Relaxed structures from a DFT study of an As dangling bond (backed by one As, one Ga and one In) near the interface of Al2O3 on As-terminated In0.5Ga0.5As(001)

They can include metastable forms and reference structures, such as a clean host or a free molecule. Learned potentials proposed many of the starting structures, and made any amorphous part.

A periodic cell (Al116As112Ga48H7In48O162, charge +1), relaxed in HSE06:
493
Lattice="11.849 11.7451 0 -11.849 11.7451 0 -0.5169 -0.4714 31.2563" pbc="T T T"
As 4.157 4.733 0.201
As -10.917 12.48 0.221
As 0.929 12.477 0.225
As -3.904 13.812 0.24
As 7.944 13.805 0.246
As 4.153 16.48 0.207
As -3.729 7.74 0.275
As -3.727 19.484 0.273
As -1.2 4.845 0.399
H 5.257 5.768 0.385
As -1.199 16.592 0.401
H 5.254 17.514 0.391
As 0.668 6.507 0.492
As 0.669 18.254 0.496
As -8.389 9.361 0.634
As 3.462 9.361 0.636
As -2.248 9.694 0.648
As 9.601 9.693 0.648
In -6.06 8.729 1.543
In 5.791 8.728 1.54
In -0.046 2.761 1.551
Ga -9.187 11.488 1.606
Ga 2.662 11.487 1.609
In -0.046 14.507 1.552
In -6.122 14.703 1.664
In 5.725 14.702 1.667
Ga 8.525 11.749 1.756
Ga -3.324 11.752 1.752
Ga 2.627 5.73 1.896
Ga -2.843 5.938 1.873
In -0.148 8.617 1.876
Ga 2.626 17.477 1.903
Ga -2.843 17.683 1.874
In -0.149 20.365 1.879
As -7.729 13.078 3.008
As 4.119 13.077 3.01
As -4.47 4.416 3.114
As -1.763 13.147 3.106
As 10.087 13.146 3.106
As -4.471 16.16 3.114
As 4.186 7.21 3.174
As -4.609 10.181 3.204
As 7.24 10.178 3.205
As 4.185 18.958 3.179
As 1.416 4.122 3.283
As 1.394 10.142 3.296
As 1.414 15.868 3.288
As 1.394 21.89 3.296
As -1.704 7.303 3.511
As -1.706 19.049 3.512
In -6.196 11.681 4.633
In 5.654 11.678 4.633
Ga -3.16 14.585 4.587
Ga 8.691 14.584 4.585
In 5.712 5.734 4.681
Ga 2.801 8.649 4.678
In -0.262 11.629 4.655
In 11.589 11.632 4.657
Ga -9 14.484 4.679
Ga 2.848 14.483 4.68
In 5.713 17.48 4.681
Ga 2.799 20.399 4.681
In -0.128 5.654 4.759
Ga -3.202 8.765 4.765
Ga 8.646 8.765 4.768
In -0.131 17.4 4.762
As -7.727 10.18 6.14
As 4.125 10.173 6.138
As -10.432 13.048 6.124
As 1.415 13.043 6.122
As -4.537 13.115 6.083
As 7.315 13.113 6.08
As 4.17 4.229 6.162
As -1.822 4.252 6.157
As -4.57 7.237 6.159
As 1.445 7.189 6.168
As 7.278 7.234 6.16
As -1.812 10.204 6.199
As 10.038 10.206 6.197
As -1.826 15.997 6.159
As 4.171 15.973 6.16
As 1.441 18.939 6.169
In -0.173 2.794 7.586
Ga 2.789 5.717 7.611
Ga -3.178 5.768 7.605
In -6.139 8.72 7.627
In -0.189 8.674 7.6
In 5.712 8.717 7.632
Ga -9.093 11.608 7.637
Ga 2.758 11.601 7.631
Ga -3.184 11.674 7.608
Ga 8.669 11.675 7.609
In -6.091 14.537 7.641
In -0.176 14.535 7.582
In 5.762 14.534 7.635
Ga -3.182 17.512 7.611
Ga 2.787 17.462 7.605
In -0.193 20.424 7.603
As -4.528 4.303 9.096
As 1.398 4.279 9.073
As -1.808 7.23 9.084
As 4.13 7.2 9.071
As -10.46 10.145 9.102
As 1.397 10.133 9.1
As -4.532 10.196 9.083
As 7.327 10.188 9.079
As -7.713 13.085 9.109
As -1.791 13.104 9.069
As 4.145 13.072 9.097
As 10.064 13.106 9.068
As -4.535 16.048 9.105
As 1.397 16.02 9.064
As -1.813 18.977 9.084
As 4.124 18.952 9.062
In -0.203 -0.106 10.55
Ga -3.13 2.839 10.524
In -0.231 5.725 10.534
Ga 2.764 8.637 10.547
Ga -3.174 8.724 10.549
In -0.199 11.634 10.533
Ga -3.135 14.582 10.528
Ga 2.774 14.567 10.529
In -0.232 17.47 10.521
Ga 2.75 20.382 10.538
Ga 2.767 2.833 10.554
In 5.69 5.755 10.578
Ga 8.682 8.727 10.565
In -6.104 11.637 10.591
In 5.757 11.629 10.582
In 5.687 17.498 10.554
As 1.36 1.417 12.01
As 1.352 7.18 12.013
As 7.287 7.24 12.017
As -4.576 7.25 11.997
As -7.7 10.097 11.977
As 4.192 10.071 11.979
As -1.783 10.188 12.034
As 10.072 10.187 12.042
As 1.376 13.14 11.986
As -4.498 13.164 12.027
As 7.366 13.156 12.012
As -1.782 15.992 12.039
As 1.349 18.922 11.998
As -1.778 4.243 12.05
As 4.111 4.281 12.079
As 4.121 16.011 12.05
Ga -9.08 11.622 13.318
Ga 2.806 11.608 13.285
Ga -3.225 5.734 13.386
Ga -3.204 17.475 13.416
Ga 2.656 5.705 13.522
In -6.153 8.667 13.549
In -0.2 8.685 13.481
Ga -3.091 11.739 13.475
Ga 8.76 11.743 13.487
In 5.794 14.6 13.524
Ga 2.661 17.431 13.478
In -0.2 20.412 13.49
In -0.181 2.836 13.623
In 5.743 8.666 13.596
In -6.07 14.608 13.554
In -0.169 14.58 13.569
As -10.448 10.261 14.811
As 1.429 10.272 14.793
As -7.731 13.033 14.801
As 4.157 13.01 14.779
As -1.89 7.158 14.865
As -4.518 10.322 14.87
As 7.411 10.278 14.892
As -1.877 18.904 14.872
As 3.985 18.899 14.922
As -4.545 4.429 15.041
As 3.984 7.171 14.968
As -1.72 1.358 15.149
As -1.744 13.152 15.121
As 1.385 16.003 15.139
As -4.554 16.182 15.061
As 1.357 4.303 15.186
Ga -3.369 8.638 16.2
Ga 8.786 8.792 16.315
Ga -9.035 8.882 16.277
Ga 2.877 8.948 16.322
In -6.269 11.592 16.4
In 5.651 11.575 16.359
Ga -9.084 14.308 16.432
Ga 2.822 14.308 16.395
Ga -3.159 2.942 16.46
In 0.039 11.76 16.514
Ga -3.163 14.722 16.495
In 5.468 17.448 16.517
In -0.326 17.547 16.478
In 5.502 5.748 16.572
In -0.358 5.842 16.564
In -11.939 11.528 16.613
As -1.087 9.47 17.349
As -5.375 7.947 17.545
As 6.58 7.991 17.516
As 0.726 19.744 17.499
As 0.695 8.075 17.586
H 8.435 12.098 17.738
H -3.408 12.082 17.751
As -9.723 12.331 17.78
As 2.206 12.34 17.79
As -4.521 13.116 17.776
As 7.322 13.129 17.772
As -7.271 15.281 17.753
As 4.593 15.278 17.753
As -7.211 9.623 17.863
As 4.721 9.635 17.877
As -1.212 21.231 17.923
As -1.846 16.258 18.25
As -1.869 4.502 18.267
H 1.059 19.452 18.947
Al 3.02 3.953 19.446
Al 3.029 15.695 19.443
O -2.136 11.393 19.729
O 9.6 11.522 19.743
O 1.418 4.666 19.754
O -4.947 5.924 19.846
O 1.425 16.4 19.751
O -4.96 17.65 19.824
Al -0.156 3.753 19.875
Al -4.917 7.848 19.93
Al 6.925 7.848 19.912
O 0.013 13.687 19.943
Al -0.147 15.477 19.859
O -0.003 1.967 19.965
Al -3.193 5.722 19.992
Al -3.206 17.459 19.975
Al -10.283 12.799 20.077
Al 1.594 12.798 20.083
O -4.881 9.62 20.177
O 6.95 9.618 20.198
Al -4.378 13.498 20.205
Al 7.468 13.494 20.204
O -7.279 12.101 20.315
O 4.519 12.092 20.322
O -3.037 7.508 20.383
O -3.066 19.231 20.398
Al -1.447 1.061 20.507
O -2.715 2.346 20.529
Al -3.476 10.661 20.508
Al 8.337 10.678 20.519
Al -1.413 12.745 20.487
O -2.687 14.03 20.509
O 3.831 5.165 20.565
Al -6.182 10.827 20.64
Al 5.632 10.82 20.626
O -9.09 14.235 20.64
O 2.768 14.235 20.629
O 3.838 16.912 20.559
O -5.748 14.54 20.708
O 6.093 14.534 20.721
Al -7.343 13.707 20.769
Al 4.504 13.695 20.792
Al -6.363 5.756 20.885
Al 5.485 5.751 20.874
O -4.669 11.906 20.938
O 7.126 11.915 20.947
Al 2.141 5.841 21.046
Al 2.145 17.581 21.042
O -6.385 7.524 21.094
O 5.459 7.516 21.086
O -10.718 11.621 21.274
O 1.136 11.617 21.269
O 2.643 7.521 21.403
O 2.647 19.262 21.403
O -0.694 3.87 21.597
O -3.097 4.968 21.616
O 0.4 6.386 21.602
O -0.682 15.596 21.581
O -3.09 16.686 21.592
O 0.406 18.124 21.596
Al -2.002 8.242 21.688
Al -2.004 19.994 21.661
O -0.305 8.885 21.842
O -0.302 20.626 21.844
O -2.715 9.865 21.892
O 9.145 9.88 21.873
Al -2.505 3.328 22.025
Al -7.702 8.326 22.015
Al 4.149 8.318 22.011
O -7.09 10.04 22.017
O 4.742 10.036 22.018
Al -2.491 15.047 21.997
O -1.345 0.75 22.283
O -1.33 12.469 22.272
O -5.602 5.127 22.407
Al 1.092 7.852 22.384
Al -11.199 10.397 22.363
Al 0.648 10.399 22.367
O -5.591 16.871 22.396
Al 1.092 19.593 22.38
O 2 4.764 22.501
O -7.427 14.404 22.498
O 4.414 14.399 22.51
Al -5.658 15.073 22.459
Al 6.183 15.072 22.472
O 2.005 16.507 22.501
Al 0.202 4.988 22.637
O -4.042 14.286 22.623
Al 0.204 16.722 22.625
O 7.801 14.299 22.651
Al 2.726 3.204 22.753
Al 2.729 14.955 22.781
Al -3.924 5.887 22.938
Al -3.907 17.624 22.915
O -2.584 7.165 22.996
O -9.908 9.395 23.017
O 1.933 9.397 23.026
O -2.573 18.907 22.979
Al -2.112 10.839 23.235
Al 9.738 10.848 23.225
Al -0.425 1.85 23.333
O 1.251 2.43 23.303
Al -0.418 13.577 23.326
O 1.254 14.168 23.306
Al -7.045 10.978 23.585
Al 4.8 10.973 23.585
O -1.737 3.004 23.677
O -7.741 7.721 23.716
O 4.11 7.718 23.714
O -5.945 12.494 23.738
O -1.731 14.732 23.659
O -0.436 10.717 23.824
O 5.9 12.491 23.751
O -0.435 22.473 23.816
O -3.371 11.768 24.017
O 8.475 11.765 24.018
Al -4.367 13.23 24.011
Al 7.48 13.225 24.022
O 1.244 7.294 24.081
O -8.296 12.258 24.116
O 3.549 12.254 24.123
O 1.241 19.044 24.079
O -4.763 7.039 24.246
O -4.755 18.772 24.24
O -0.395 5.172 24.321
O -5.71 14.894 24.305
O 6.121 14.896 24.318
O -0.39 16.905 24.312
O -3.529 4.848 24.395
O -5.713 10.011 24.377
O 6.135 10.004 24.372
Al -7.199 13.684 24.433
Al 4.647 13.677 24.448
O -3.515 16.587 24.376
O -2.803 9.436 24.527
O 9.047 9.431 24.51
O 3.235 3.294 24.61
Al -3.051 7.715 24.635
Al -9.266 8.569 24.554
Al 2.585 8.564 24.557
O 3.231 15.037 24.623
Al -3.042 19.454 24.619
Al -6.462 7.175 24.79
Al 5.394 7.173 24.782
O -8.079 9.966 24.845
O 3.771 9.962 24.848
Al -1.88 4.29 24.906
Al -1.874 16.018 24.889
O -0.012 1.393 25.002
Al 7.715 10.442 24.957
Al -4.135 10.453 24.965
O -0.011 13.126 24.998
Al -5.17 4.63 25.111
Al -5.158 16.383 25.095
Al 1.538 2.384 25.206
Al 1.533 14.118 25.215
O 5.114 5.468 25.254
Al 0.827 6.088 25.321
O 5.109 17.216 25.266
Al 0.82 17.84 25.315
Al -0.121 11.447 25.402
Al -11.969 11.457 25.396
Al -8.818 11.445 25.668
Al 3.032 11.439 25.674
Al 3.603 4.607 25.806
O -3.945 13.407 25.804
O 7.902 13.408 25.812
Al 3.597 16.352 25.817
O 2.483 5.896 25.937
O -10.484 10.736 25.931
O 1.366 10.732 25.938
O 2.473 17.637 25.937
O -2.27 6.976 25.96
Al -6.526 9.839 25.994
Al 5.326 9.835 25.991
O -2.265 18.726 25.952
O 0.998 3.678 26.234
O 0.991 15.408 26.242
O -6.52 8.082 26.317
O 5.333 8.078 26.313
O 2.233 8.428 26.311
O -9.377 13.043 26.275
O 2.471 13.036 26.284
O -6.899 13.721 26.253
O 4.947 13.715 26.266
O 2.232 20.174 26.307
O -1.978 15.186 26.44
O -1.981 3.448 26.452
O -1.515 11.785 26.484
O 10.335 11.791 26.482
Al -2.321 1.664 26.61
O -4.736 10.241 26.597
O 7.117 10.236 26.592
Al -2.322 13.403 26.605
O -5.021 15.845 26.742
Al -5.285 14.083 26.753
Al 6.561 14.077 26.765
O 6.82 15.839 26.756
O 0.307 6.702 26.906
O -7.425 11.107 26.872
O 4.428 11.101 26.873
O 0.304 18.451 26.902
Al -1.252 7.542 27.244
Al -1.255 19.291 27.243
O -0.696 9.243 27.264
Al 1.145 9.544 27.34
O -0.695 20.991 27.263
Al 1.145 21.293 27.335
O 3.517 3.85 27.446
Al 2.157 6.977 27.471
Al -8.342 13.776 27.53
Al 3.503 13.773 27.54
O 3.512 15.592 27.455
Al 2.151 18.723 27.469
Al 1.118 3.651 27.971
Al 5.215 7.609 28.048
Al -1.214 10.816 27.99
Al 10.638 10.82 27.986
Al 1.115 15.392 27.978
Al -6.638 7.609 28.051
O 3.842 6.519 28.245
O 3.837 18.263 28.244
Al -2.149 3.703 28.31
Al -4.153 10.011 28.26
Al 7.701 10.009 28.255
Al -2.15 15.447 28.297
Al -5.084 16.588 28.342
O -2.468 1.929 28.376
Al -5.088 4.841 28.354
O -5.257 6.574 28.434
O 6.597 6.576 28.43
O -3.444 8.458 28.387
O 8.414 8.457 28.382
O -11.372 11.119 28.37
O 0.474 11.114 28.376
O -2.469 13.673 28.369
O -4.943 13.765 28.417
O 6.906 13.761 28.427
O 1.863 2.124 28.609
Al -7.089 11.216 28.636
Al 4.762 11.21 28.637
O 1.862 13.865 28.617
O 1.79 20.189 28.648
O -0.485 4.096 28.676
O 1.693 5.283 28.698
O 1.791 8.439 28.652
O -2.794 11.111 28.71
O 9.058 11.11 28.708
O -0.489 15.838 28.678
O 1.687 17.026 28.702
O -3.38 4.908 28.759
O -1.501 6.749 28.83
O 4.715 9.15 28.778
O -7.135 9.152 28.778
O -3.378 16.651 28.752
O -1.5 18.493 28.829
O -7.386 13.078 28.89
O 4.462 13.072 28.898
Al 3.624 4.884 28.968
O -5.295 11.169 29.006
O 6.558 11.164 29.004
Al 3.618 16.63 28.974
Al -3.403 6.853 29.102
Al -3.4 18.597 29.1
O -8.859 11.036 29.178
O 2.988 11.031 29.176
Al -3.849 12.545 29.198
Al 8.001 12.541 29.203
O -6.416 15.835 29.206
O 5.429 15.831 29.216
Al -0.078 5.724 29.34
Al -10.286 12.198 29.342
Al 1.562 12.192 29.347
Al -0.082 17.465 29.345
Al -8.779 9.276 29.577
Al 3.071 9.272 29.578
Al -6.172 14.094 29.687
Al 5.675 14.09 29.695
H -2.364 9.441 30.472
H 9.485 9.443 30.472

A periodic cell (Al116As112Ga48H7In48O162, net moment 1 μB), relaxed in HSE06:
493
Lattice="11.849 11.7451 0 -11.849 11.7451 0 -0.5169 -0.4714 31.2563" pbc="T T T"
As 4.157 4.733 0.2
As -10.913 12.48 0.224
As 0.936 12.481 0.225
As -3.905 13.813 0.235
As 7.942 13.805 0.238
As 4.155 16.479 0.205
As -3.724 7.74 0.278
As -3.725 19.486 0.273
As -1.193 4.846 0.399
H 5.256 5.768 0.384
As -1.194 16.593 0.399
H 5.255 17.514 0.386
As 0.673 6.51 0.491
As 0.672 18.256 0.493
As -8.383 9.363 0.633
As 3.465 9.364 0.634
As -2.243 9.695 0.648
As 9.605 9.695 0.646
In -6.055 8.731 1.547
In 5.794 8.73 1.543
In -0.04 2.762 1.554
Ga -9.18 11.491 1.609
Ga 2.668 11.491 1.61
In -0.039 14.51 1.555
In -6.118 14.706 1.666
In 5.731 14.706 1.669
Ga -3.319 11.755 1.752
Ga 8.529 11.751 1.754
Ga 2.632 5.731 1.898
Ga -2.836 5.939 1.876
In -0.143 8.62 1.878
Ga 2.631 17.479 1.902
Ga -2.837 17.685 1.874
In -0.144 20.367 1.878
As -7.722 13.08 3.012
As 4.127 13.079 3.013
As -4.462 4.417 3.117
As -1.757 13.149 3.107
As 10.092 13.147 3.107
As -4.464 16.163 3.115
As 4.192 7.21 3.176
As -4.601 10.184 3.206
As 7.246 10.181 3.206
As 4.191 18.958 3.181
As 1.422 4.124 3.287
As 1.401 10.145 3.298
As 1.422 15.872 3.29
As 1.4 21.892 3.298
As -1.697 7.304 3.514
As -1.699 19.05 3.513
In -6.188 11.683 4.639
In 5.662 11.681 4.639
Ga -3.152 14.587 4.591
Ga 8.698 14.585 4.592
In 5.72 5.737 4.686
Ga 2.808 8.652 4.684
In -0.254 11.632 4.661
In 11.595 11.633 4.663
Ga -8.993 14.486 4.685
Ga 2.855 14.486 4.686
In 5.721 17.482 4.688
Ga 2.806 20.4 4.687
In -0.119 5.656 4.767
Ga -3.193 8.767 4.772
Ga 8.653 8.766 4.772
In -0.122 17.404 4.769
As -7.718 10.18 6.146
As 4.133 10.174 6.143
As -10.426 13.049 6.129
As 1.424 13.046 6.128
As -4.527 13.117 6.087
As 7.323 13.114 6.087
As 4.178 4.23 6.166
As -1.813 4.252 6.163
As -4.56 7.238 6.165
As 1.453 7.192 6.174
As 7.285 7.237 6.165
As -1.802 10.204 6.205
As 10.045 10.205 6.203
As -1.816 15.999 6.163
As 4.18 15.974 6.167
As 1.45 18.941 6.177
In -0.165 2.795 7.598
Ga 2.799 5.718 7.621
Ga -3.168 5.769 7.617
In -6.129 8.721 7.638
In -0.179 8.675 7.613
In 5.719 8.718 7.643
Ga -9.085 11.608 7.645
Ga 2.766 11.601 7.642
Ga -3.174 11.675 7.617
Ga 8.675 11.673 7.62
In -6.082 14.538 7.648
In -0.168 14.537 7.592
In 5.77 14.534 7.648
Ga -3.173 17.515 7.618
Ga 2.798 17.463 7.618
In -0.185 20.425 7.616
As -4.519 4.303 9.106
As 1.407 4.28 9.081
As -1.796 7.228 9.094
As 4.137 7.202 9.08
As -10.45 10.145 9.111
As 1.407 10.134 9.11
As -4.519 10.194 9.091
As 7.331 10.19 9.092
As -7.702 13.082 9.113
As -1.779 13.103 9.076
As 4.153 13.071 9.108
As 10.072 13.103 9.076
As 1.406 16.02 9.075
As -4.525 16.051 9.109
As 4.139 18.949 9.075
As -1.806 18.979 9.094
Ga -3.122 2.837 10.538
In -0.19 11.631 10.549
Ga -3.126 14.583 10.536
Ga 2.781 14.564 10.547
In -0.224 17.47 10.535
In -0.195 -0.108 10.565
Ga 2.779 2.831 10.561
In -0.216 5.729 10.553
In 5.702 5.757 10.587
Ga 2.767 8.632 10.567
Ga -3.156 8.726 10.566
Ga 8.685 8.727 10.582
In -6.094 11.634 10.6
In 5.758 11.625 10.604
In 5.704 17.5 10.576
Ga 2.764 20.383 10.551
As 1.372 1.413 12.016
As -4.548 7.244 12.015
As 1.361 7.181 12.034
As 7.287 7.247 12.033
As -7.679 10.087 11.99
As 4.189 10.07 12.001
As -1.766 10.184 12.047
As 1.386 13.134 12.002
As -4.487 13.162 12.03
As 7.369 13.156 12.025
As -1.774 15.99 12.05
As 1.358 18.925 12.007
As -1.764 4.236 12.057
As 4.123 4.279 12.081
As 10.074 10.191 12.058
As 4.131 16.01 12.063
Ga -9.064 11.619 13.323
Ga 2.799 11.597 13.324
Ga -3.194 5.727 13.415
Ga -3.201 17.477 13.424
Ga 2.677 5.7 13.54
In -0.192 8.684 13.523
Ga -3.082 11.738 13.485
Ga 8.758 11.746 13.511
In 5.798 14.596 13.548
Ga 2.672 17.434 13.491
In -0.193 20.415 13.504
In -0.165 2.837 13.636
In -6.12 8.665 13.572
In 5.729 8.659 13.627
In -6.059 14.605 13.557
In -0.164 14.57 13.583
As 1.448 10.242 14.833
As -10.433 10.262 14.82
As -7.714 13.026 14.807
As 4.155 13.01 14.799
As -1.856 7.142 14.887
As -4.478 10.303 14.884
As 7.4 10.282 14.91
As -1.878 18.911 14.881
As 4.003 18.899 14.932
As 3.977 7.177 14.995
As -4.536 4.428 15.051
As -1.725 13.132 15.129
As 1.388 16.008 15.142
As -4.548 16.179 15.067
As -1.715 1.368 15.159
As 1.37 4.302 15.19
Ga -3.231 8.685 16.241
Ga 8.779 8.797 16.33
Ga -9.016 8.883 16.287
Ga 2.715 8.82 16.428
In -6.24 11.577 16.391
In 5.621 11.555 16.391
Ga -9.075 14.311 16.427
Ga 2.809 14.306 16.41
Ga -3.128 2.976 16.487
In 0.008 11.664 16.537
Ga -3.149 14.707 16.483
In 5.497 17.465 16.54
In -0.323 17.551 16.481
In 5.5 5.744 16.578
In -0.231 5.959 16.592
In -11.932 11.534 16.615
As -5.32 7.964 17.532
As 6.574 7.989 17.527
As -1.1 9.458 17.537
As 0.737 19.745 17.501
H 8.431 12.106 17.727
As 7.322 13.142 17.749
H -3.403 12.082 17.754
As -9.718 12.337 17.783
As 2.177 12.352 17.795
As -4.514 13.116 17.772
As -7.266 15.268 17.767
As 4.588 15.283 17.759
As 0.794 7.999 17.909
As -7.179 9.617 17.867
As 4.696 9.617 17.904
As -1.201 21.235 17.926
As -1.841 4.552 18.235
As -1.846 16.257 18.248
H 1.066 19.447 18.949
Al 3.01 3.949 19.443
Al 3.024 15.698 19.447
O -2.167 11.424 19.745
O 9.579 11.511 19.745
O 1.408 4.651 19.753
O -4.95 5.914 19.84
O 1.421 16.404 19.755
O -4.962 17.639 19.83
Al -0.173 3.748 19.859
Al -4.916 7.844 19.921
Al 6.921 7.836 19.915
Al -0.151 15.481 19.861
O -0.018 1.959 19.958
Al -3.193 5.715 19.979
O 0.009 13.694 19.96
Al -3.207 17.453 19.973
Al -10.293 12.799 20.077
Al 1.589 12.798 20.091
O -4.889 9.616 20.184
O 6.946 9.597 20.211
Al -4.378 13.492 20.199
Al 7.455 13.488 20.173
O -7.292 12.102 20.315
O 4.474 12.094 20.328
O -3.048 7.499 20.39
O -3.066 19.224 20.399
Al -1.463 1.054 20.497
O -2.729 2.337 20.522
Al -3.489 10.662 20.512
Al 8.309 10.676 20.522
Al -1.422 12.759 20.495
O -2.695 14.044 20.515
O 3.821 5.162 20.559
Al -6.197 10.823 20.626
Al 5.582 10.792 20.554
O 3.834 16.914 20.564
O -9.099 14.236 20.659
O 2.758 14.251 20.669
O -5.743 14.539 20.708
O 6.091 14.534 20.715
Al -7.343 13.712 20.756
Al 4.503 13.697 20.789
Al 5.477 5.741 20.873
Al -6.362 5.751 20.88
O -4.688 11.906 20.938
O 7.084 11.909 20.903
Al 2.122 5.846 21.027
Al 2.142 17.584 21.046
O -6.386 7.517 21.092
O 5.454 7.502 21.09
O -10.723 11.62 21.275
O 1.126 11.624 21.282
O 2.635 7.514 21.412
O 2.642 19.265 21.406
O -0.7 3.857 21.591
O -3.099 4.962 21.609
O 0.385 6.383 21.603
O -0.689 15.602 21.585
O -3.094 16.687 21.595
O 0.403 18.125 21.599
Al -2.006 8.24 21.681
Al -2.015 19.997 21.66
O -0.311 20.626 21.846
O -0.315 8.886 21.851
O -2.722 9.865 21.892
O 9.134 9.882 21.875
Al -2.512 3.322 22.015
Al -7.701 8.322 22.009
Al 4.143 8.311 22.005
O -7.1 10.038 22.013
O 4.725 10.028 21.997
Al -2.496 15.051 22.003
O -1.352 0.743 22.276
O -1.343 12.473 22.28
O -5.602 5.124 22.406
Al 1.083 7.849 22.379
Al 0.641 10.396 22.367
O -5.596 16.866 22.4
Al 1.085 19.593 22.383
Al 0.642 22.141 22.362
O 1.993 4.763 22.489
O -7.426 14.402 22.494
O 4.423 14.395 22.513
Al -5.659 15.068 22.459
Al 6.186 15.068 22.466
O 2.001 16.506 22.502
Al 0.197 4.979 22.627
O -4.044 14.286 22.633
Al 0.202 16.722 22.625
Al 2.719 3.198 22.718
O 7.799 14.294 22.652
Al 2.721 14.94 22.736
Al -3.922 5.885 22.928
Al -3.913 17.623 22.911
O -2.585 7.163 22.994
O -9.92 9.396 23.023
O 1.924 9.396 23.027
O -2.586 18.91 22.98
Al -2.116 10.844 23.229
Al 9.735 10.856 23.217
Al -0.427 1.849 23.32
O 1.248 2.428 23.291
Al -0.423 13.579 23.326
O 1.247 14.169 23.298
Al -7.05 10.978 23.578
Al 4.795 10.97 23.56
O -1.742 2.997 23.671
O -7.744 7.722 23.714
O 4.103 7.719 23.713
O -5.951 12.493 23.743
O -1.734 14.734 23.663
O -0.442 10.721 23.825
O 5.896 12.485 23.756
O -0.442 22.471 23.816
O -3.377 11.764 24.02
O 8.469 11.763 24.014
Al -4.371 13.227 24.013
Al 7.474 13.225 24.021
O 1.236 7.294 24.08
O -8.302 12.256 24.112
O 3.542 12.253 24.108
O 1.24 19.04 24.082
O -4.767 7.034 24.246
O -0.399 5.165 24.316
O -5.716 14.896 24.308
O 6.124 14.893 24.318
O -0.394 16.907 24.312
O -4.763 18.759 24.252
O -3.528 4.848 24.389
O -5.719 10.009 24.373
O 6.126 9.993 24.355
Al -7.208 13.687 24.425
Al 4.64 13.678 24.434
O -3.517 16.586 24.373
Al 2.578 8.564 24.549
O -2.808 9.432 24.529
O 9.04 9.427 24.514
O 3.226 3.292 24.6
Al -3.053 7.711 24.631
Al -9.269 8.568 24.552
O 3.224 15.035 24.611
Al -3.049 19.45 24.621
Al -6.466 7.173 24.785
Al 5.383 7.172 24.781
O -8.084 9.965 24.843
O 3.764 9.963 24.839
Al -1.882 4.283 24.896
Al 7.704 10.437 24.942
Al -1.878 16.021 24.887
O -0.011 1.393 24.989
Al -4.141 10.446 24.961
O -0.013 13.134 24.999
Al -5.171 4.634 25.101
Al -5.165 16.392 25.086
Al 1.539 2.385 25.191
Al 1.537 14.127 25.2
O 5.102 5.468 25.253
Al 0.821 6.086 25.313
O 5.105 17.214 25.26
Al 0.822 17.83 25.315
Al -11.971 11.46 25.39
Al -0.123 11.455 25.398
Al -8.823 11.446 25.663
Al 3.027 11.442 25.661
Al 3.593 4.603 25.797
O -3.948 13.41 25.804
O 7.9 13.407 25.81
Al 3.593 16.348 25.804
O 2.476 5.895 25.935
O -10.489 10.738 25.932
O 1.361 10.737 25.937
O 2.477 17.64 25.937
O -2.277 6.977 25.962
Al -6.533 9.838 25.988
Al 5.315 9.837 25.976
O -2.268 18.722 25.953
O 0.995 3.674 26.228
O -6.906 13.723 26.25
O 0.994 15.418 26.232
O -6.525 8.081 26.313
O 5.324 8.081 26.31
O 2.228 8.43 26.306
O -9.383 13.043 26.27
O 2.467 13.039 26.273
O 4.941 13.716 26.258
O 2.23 20.176 26.307
O -1.984 3.446 26.446
O -1.981 15.189 26.439
O -1.517 11.789 26.482
O 10.337 11.794 26.48
Al -2.325 1.663 26.605
O -4.743 10.238 26.594
O 7.106 10.238 26.579
Al -2.324 13.407 26.601
Al -5.292 14.091 26.744
O 6.819 15.843 26.749
O -5.025 15.852 26.736
Al 6.555 14.081 26.753
O 0.303 6.7 26.902
O -7.43 11.107 26.868
O 4.42 11.101 26.864
O 0.305 18.447 26.902
Al -1.253 7.542 27.24
Al -1.254 19.289 27.238
O -0.7 9.243 27.263
Al 1.142 9.547 27.336
O -0.698 20.989 27.26
Al 1.142 21.294 27.334
O 3.508 3.849 27.442
O 3.51 15.592 27.447
Al 2.152 6.979 27.463
Al -8.347 13.776 27.523
Al 3.501 13.772 27.529
Al 2.152 18.726 27.465
Al 1.114 3.65 27.964
Al -6.64 7.609 28.048
Al 5.208 7.612 28.044
Al -1.219 10.817 27.985
Al 10.634 10.819 27.98
Al 1.112 15.393 27.969
O 3.836 6.521 28.242
Al 7.693 10.011 28.241
O 3.835 18.265 28.245
Al -2.153 3.703 28.301
Al -5.09 4.84 28.348
Al -4.16 10.013 28.257
Al -2.154 15.45 28.294
Al -5.089 16.591 28.336
O -2.473 1.929 28.371
O -5.26 6.574 28.433
O 6.591 6.579 28.428
O -3.452 8.462 28.392
O 8.405 8.46 28.378
O -11.378 11.117 28.373
O 0.467 11.116 28.376
O -2.474 13.677 28.367
O -4.949 13.77 28.408
O 6.9 13.764 28.417
O 1.857 2.121 28.605
O 1.786 8.441 28.648
Al -7.094 11.219 28.631
Al 4.756 11.21 28.627
O 1.856 13.865 28.608
O 1.788 20.189 28.648
O -0.489 4.095 28.671
O 1.688 5.28 28.696
O -2.8 11.114 28.705
O 9.051 11.111 28.698
O -0.492 15.84 28.671
O -3.383 16.654 28.749
O 1.686 17.023 28.7
O -3.383 4.906 28.757
O -1.504 6.749 28.828
O -7.137 9.152 28.775
O 4.71 9.152 28.776
O -1.503 18.495 28.826
O -7.393 13.08 28.886
O 4.456 13.072 28.89
Al 3.617 4.885 28.962
O -5.3 11.174 29.002
O 6.552 11.166 28.993
Al 3.615 16.629 28.967
Al -3.406 6.854 29.1
Al -3.405 18.601 29.095
O -8.863 11.036 29.175
O 2.983 11.032 29.171
Al -3.854 12.55 29.19
Al 7.995 12.542 29.192
O -6.422 15.838 29.2
O 5.425 15.831 29.21
Al -0.081 5.722 29.338
Al -10.29 12.197 29.34
Al 1.558 12.194 29.341
Al -0.083 17.467 29.339
Al -8.78 9.275 29.575
Al 3.066 9.273 29.575
Al -6.177 14.096 29.679
Al 5.67 14.089 29.686
H -2.36 9.441 30.471
H 9.487 9.445 30.469
